Relaxed structures from a DFT study of cyclo[CH2CHCHCHCHCH] adsorbed on Ru(10-11)

They can include metastable forms and reference structures, such as a clean host or a free molecule. Learned potentials proposed many of the starting structures, and made any amorphous part.

A slab (C6H7Ru56), relaxed in rev-vdW-DF2 with the first 28 atoms held:
69
Lattice="9.7555 0 0 -4.8777 9.4871 0 0 0 22.5" pbc="T T F"
Ru 3.493 0 6
Ru 8.371 1.355 6
Ru 3.493 2.711 6
Ru -1.385 4.066 6
Ru 3.493 5.421 6
Ru -1.385 6.777 6
Ru 3.493 8.132 6
Ru 0.866 0 6.343
Ru 5.743 1.355 6.343
Ru 0.866 2.711 6.343
Ru 5.744 4.066 6.343
Ru 0.866 5.421 6.343
Ru 5.744 6.777 6.343
Ru 0.866 8.132 6.343
Ru 7.241 0 8.058
Ru 2.363 1.355 8.058
Ru 7.241 2.711 8.058
Ru 2.363 4.066 8.058
Ru -2.515 5.421 8.058
Ru 2.363 6.777 8.058
Ru -2.515 8.132 8.058
Ru 4.614 0 8.401
Ru -0.264 1.355 8.401
Ru 4.614 2.711 8.401
Ru -0.264 4.066 8.401
Ru 4.614 5.421 8.401
Ru -0.264 6.777 8.401
Ru 4.614 8.132 8.401
Ru 1.214 0.004 10.142
Ru 6.094 1.364 10.143
Ru 6.097 4.075 10.121
Ru 6.095 6.779 10.12
Ru 1.224 2.722 10.159
Ru 1.215 5.427 10.167
Ru 1.222 8.132 10.161
Ru 3.473 1.368 10.488
Ru -1.402 2.734 10.487
Ru 3.474 4.076 10.493
Ru -1.399 5.426 10.496
Ru 3.469 6.778 10.49
Ru -1.401 8.121 10.491
Ru 3.468 9.484 10.487
Ru 5.013 0.035 12.132
Ru 0.139 1.328 12.127
Ru 5.037 2.726 12.14
Ru 5.014 5.427 12.135
Ru 5.035 8.129 12.138
Ru 0.163 4.042 12.179
Ru 0.156 6.804 12.185
Ru 2.346 0.013 12.413
Ru 7.225 1.353 12.411
Ru 2.39 2.657 12.431
Ru 2.388 8.195 12.428
Ru 7.203 4.054 12.503
Ru 2.422 5.427 12.462
Ru -2.564 6.8 12.491
C -1.064 4.132 14.277
C 0.401 4.155 14.289
C -1.116 6.632 14.267
C 0.347 6.675 14.301
C -1.835 5.364 14.367
H 2.184 5.457 14.451
H -1.528 3.225 14.683
H 0.849 3.245 14.714
C 1.075 5.428 14.749
H -1.622 7.518 14.676
H 0.751 7.6 14.736
H -2.733 5.351 14.989
H 1.197 5.425 15.856

A slab (C6H7Ru56), relaxed in rev-vdW-DF2 with the first 28 atoms held:
69
Lattice="9.7555 0 0 -4.8777 9.4871 0 0 0 22.5" pbc="T T F"
Ru 3.493 0 6
Ru 8.371 1.355 6
Ru 3.493 2.711 6
Ru -1.385 4.066 6
Ru 3.493 5.421 6
Ru -1.385 6.777 6
Ru 3.493 8.132 6
Ru 0.866 0 6.343
Ru 5.743 1.355 6.343
Ru 0.866 2.711 6.343
Ru 5.744 4.066 6.343
Ru 0.866 5.421 6.343
Ru 5.744 6.777 6.343
Ru 0.866 8.132 6.343
Ru 7.241 0 8.058
Ru 2.363 1.355 8.058
Ru 7.241 2.711 8.058
Ru 2.363 4.066 8.058
Ru -2.515 5.421 8.058
Ru 2.363 6.777 8.058
Ru -2.515 8.132 8.058
Ru 4.614 0 8.401
Ru -0.264 1.355 8.401
Ru 4.614 2.711 8.401
Ru -0.264 4.066 8.401
Ru 4.614 5.421 8.401
Ru -0.264 6.777 8.401
Ru 4.614 8.132 8.401
Ru 1.238 5.425 10.144
Ru 1.217 8.132 10.147
Ru 1.212 0.001 10.155
Ru 6.087 1.363 10.156
Ru 1.21 2.724 10.151
Ru 6.108 4.076 10.181
Ru 6.117 6.793 10.152
Ru 8.35 0.003 10.488
Ru 3.465 1.358 10.483
Ru 8.342 2.711 10.49
Ru 3.497 4.075 10.489
Ru -1.408 5.427 10.472
Ru 3.498 6.778 10.49
Ru -1.408 8.139 10.486
Ru 0.111 1.371 12.148
Ru 4.996 2.692 12.149
Ru 0.138 4.067 12.135
Ru 0.142 6.779 12.128
Ru 0.115 9.47 12.149
Ru 4.972 5.418 12.189
Ru 4.998 8.166 12.165
Ru 2.342 0.048 12.419
Ru 7.208 1.324 12.421
Ru 2.325 2.704 12.418
Ru 2.329 5.423 12.431
Ru 2.324 8.138 12.416
Ru 7.279 4.025 12.523
Ru -2.452 6.798 12.488
C 4.574 5.301 14.307
C 5.288 6.548 14.28
H 4.715 7.486 14.41
C -3.038 6.595 14.531
H 4.772 3.165 14.606
C 6.742 4.08 14.604
C -2.315 5.342 14.58
H 3.494 5.383 14.55
C 5.263 4.108 14.935
H -1.266 5.375 14.879
H -2.619 7.473 15.031
H 7.298 3.252 15.059
H 5.13 4.141 16.041

A slab (C6H7Ru56), relaxed in rev-vdW-DF2 with the first 28 atoms held:
69
Lattice="9.7555 0 0 -4.8777 9.4871 0 0 0 22.5" pbc="T T F"
Ru 3.493 0 6
Ru 8.371 1.355 6
Ru 3.493 2.711 6
Ru -1.385 4.066 6
Ru 3.493 5.421 6
Ru -1.385 6.777 6
Ru 3.493 8.132 6
Ru 0.866 0 6.343
Ru 5.743 1.355 6.343
Ru 0.866 2.711 6.343
Ru 5.744 4.066 6.343
Ru 0.866 5.421 6.343
Ru 5.744 6.777 6.343
Ru 0.866 8.132 6.343
Ru 7.241 0 8.058
Ru 2.363 1.355 8.058
Ru 7.241 2.711 8.058
Ru 2.363 4.066 8.058
Ru -2.515 5.421 8.058
Ru 2.363 6.777 8.058
Ru -2.515 8.132 8.058
Ru 4.614 0 8.401
Ru -0.264 1.355 8.401
Ru 4.614 2.711 8.401
Ru -0.264 4.066 8.401
Ru 4.614 5.421 8.401
Ru -0.264 6.777 8.401
Ru 4.614 8.132 8.401
Ru 6.095 1.359 10.146
Ru 1.227 5.433 10.14
Ru 1.228 8.137 10.125
Ru 1.227 0.003 10.161
Ru 1.216 2.721 10.151
Ru 6.099 4.076 10.152
Ru 6.106 6.788 10.179
Ru 3.466 1.359 10.489
Ru 8.35 2.722 10.49
Ru 3.479 4.086 10.49
Ru -1.401 5.421 10.479
Ru 3.481 6.782 10.48
Ru -1.405 8.14 10.477
Ru 3.483 9.486 10.491
Ru 5.012 0.001 12.14
Ru 0.118 1.388 12.14
Ru 4.996 2.689 12.139
Ru 0.136 4.085 12.147
Ru 0.117 6.783 12.144
Ru 5.024 5.413 12.209
Ru 5.029 8.182 12.205
Ru 2.389 0.063 12.437
Ru 7.204 1.366 12.418
Ru 2.337 2.714 12.421
Ru 7.255 4.005 12.42
Ru 2.318 5.408 12.442
Ru 2.307 8.151 12.446
Ru -2.451 6.759 12.51
C 3.904 7.598 14.049
C 4.077 6.133 14.14
C 5.403 5.602 14.359
H 2.884 7.988 14.373
C 5.02 8.473 14.355
C -3.193 6.517 14.509
H 3.224 5.549 14.552
H 9.618 0.003 14.654
H 5.474 4.598 14.792
H -2.352 6.039 15.035
H -2.674 8.571 15.005
C -3.542 7.888 15.07
H -3.777 7.804 16.157

A slab (C6H7Ru56), relaxed in rev-vdW-DF2 with the first 28 atoms held:
69
Lattice="9.7555 0 0 -4.8777 9.4871 0 0 0 22.5" pbc="T T F"
Ru 3.493 0 6
Ru 8.371 1.355 6
Ru 3.493 2.711 6
Ru -1.385 4.066 6
Ru 3.493 5.421 6
Ru -1.385 6.777 6
Ru 3.493 8.132 6
Ru 0.866 0 6.343
Ru 5.743 1.355 6.343
Ru 0.866 2.711 6.343
Ru 5.744 4.066 6.343
Ru 0.866 5.421 6.343
Ru 5.744 6.777 6.343
Ru 0.866 8.132 6.343
Ru 7.241 0 8.058
Ru 2.363 1.355 8.058
Ru 7.241 2.711 8.058
Ru 2.363 4.066 8.058
Ru -2.515 5.421 8.058
Ru 2.363 6.777 8.058
Ru -2.515 8.132 8.058
Ru 4.614 0 8.401
Ru -0.264 1.355 8.401
Ru 4.614 2.711 8.401
Ru -0.264 4.066 8.401
Ru 4.614 5.421 8.401
Ru -0.264 6.777 8.401
Ru 4.614 8.132 8.401
Ru 6.102 1.365 10.146
Ru 1.225 2.716 10.145
Ru 6.105 4.083 10.149
Ru 1.21 5.429 10.121
Ru 1.21 8.139 10.124
Ru -3.651 9.486 10.147
Ru 6.105 6.785 10.154
Ru 3.483 1.362 10.485
Ru -1.396 2.717 10.487
Ru 3.475 4.082 10.491
Ru -1.369 5.439 10.499
Ru 3.447 6.781 10.521
Ru -1.368 8.127 10.499
Ru 3.473 9.482 10.494
Ru 5.012 0.045 12.144
Ru 0.138 1.347 12.14
Ru 5.011 2.728 12.143
Ru 0.133 4.035 12.142
Ru 5.024 5.422 12.148
Ru 5.024 8.138 12.146
Ru 0.143 6.783 12.188
Ru 7.231 1.413 12.411
Ru 2.354 2.667 12.413
Ru 7.223 4.08 12.423
Ru -2.543 6.785 12.421
Ru -2.532 9.486 12.422
Ru 2.412 5.356 12.526
Ru 2.41 8.207 12.528
C 0.461 6.791 14.343
C 1.204 5.542 14.468
C 1.214 8.034 14.47
H 0.619 4.635 14.669
C 2.617 5.525 14.686
H -0.571 6.795 14.719
C 2.627 8.038 14.689
H 0.637 8.945 14.672
H 4.367 6.774 14.905
H 3.04 4.586 15.06
H 3.061 8.973 15.06
C 3.3 6.778 15.186
H 3.272 6.777 16.299

A slab (C6H7Ru56), relaxed in rev-vdW-DF2 with the first 28 atoms held:
69
Lattice="9.7555 0 0 -4.8777 9.4871 0 0 0 22.5" pbc="T T F"
Ru 3.493 0 6
Ru 8.371 1.355 6
Ru 3.493 2.711 6
Ru -1.385 4.066 6
Ru 3.493 5.421 6
Ru -1.385 6.777 6
Ru 3.493 8.132 6
Ru 0.866 0 6.343
Ru 5.743 1.355 6.343
Ru 0.866 2.711 6.343
Ru 5.744 4.066 6.343
Ru 0.866 5.421 6.343
Ru 5.744 6.777 6.343
Ru 0.866 8.132 6.343
Ru 7.241 0 8.058
Ru 2.363 1.355 8.058
Ru 7.241 2.711 8.058
Ru 2.363 4.066 8.058
Ru -2.515 5.421 8.058
Ru 2.363 6.777 8.058
Ru -2.515 8.132 8.058
Ru 4.614 0 8.401
Ru -0.264 1.355 8.401
Ru 4.614 2.711 8.401
Ru -0.264 4.066 8.401
Ru 4.614 5.421 8.401
Ru -0.264 6.777 8.401
Ru 4.614 8.132 8.401
Ru 1.22 5.436 10.147
Ru 1.238 8.141 10.143
Ru 1.227 0.005 10.181
Ru 6.085 1.356 10.15
Ru 1.21 2.717 10.156
Ru 6.09 4.079 10.155
Ru 6.119 6.774 10.152
Ru 8.371 0.003 10.487
Ru 3.46 1.363 10.492
Ru 8.345 2.719 10.483
Ru 3.471 4.075 10.489
Ru -1.404 5.421 10.483
Ru 3.501 6.79 10.491
Ru -1.409 8.135 10.471
Ru 5.012 0.003 12.136
Ru 4.995 2.705 12.146
Ru 0.11 4.094 12.15
Ru 0.143 6.784 12.127
Ru 0.114 1.391 12.152
Ru 4.998 5.401 12.161
Ru 4.974 8.144 12.19
Ru 7.199 1.371 12.416
Ru 2.331 2.757 12.419
Ru 7.219 4.032 12.421
Ru 2.326 5.427 12.418
Ru 2.33 8.148 12.43
Ru 2.394 0.058 12.521
Ru -2.448 6.77 12.489
C 5.295 7.047 14.29
C 4.567 8.287 14.306
H 4.734 6.105 14.43
C -3.028 7.016 14.528
C 1.846 0.044 14.602
H -0.132 0.943 14.572
H 3.489 8.196 14.553
C -2.32 8.28 14.577
C 0.365 0.008 14.92
H -1.271 8.257 14.877
H -2.599 6.147 15.037
H 2.392 0.882 15.053
H -4.657 9.482 16.025
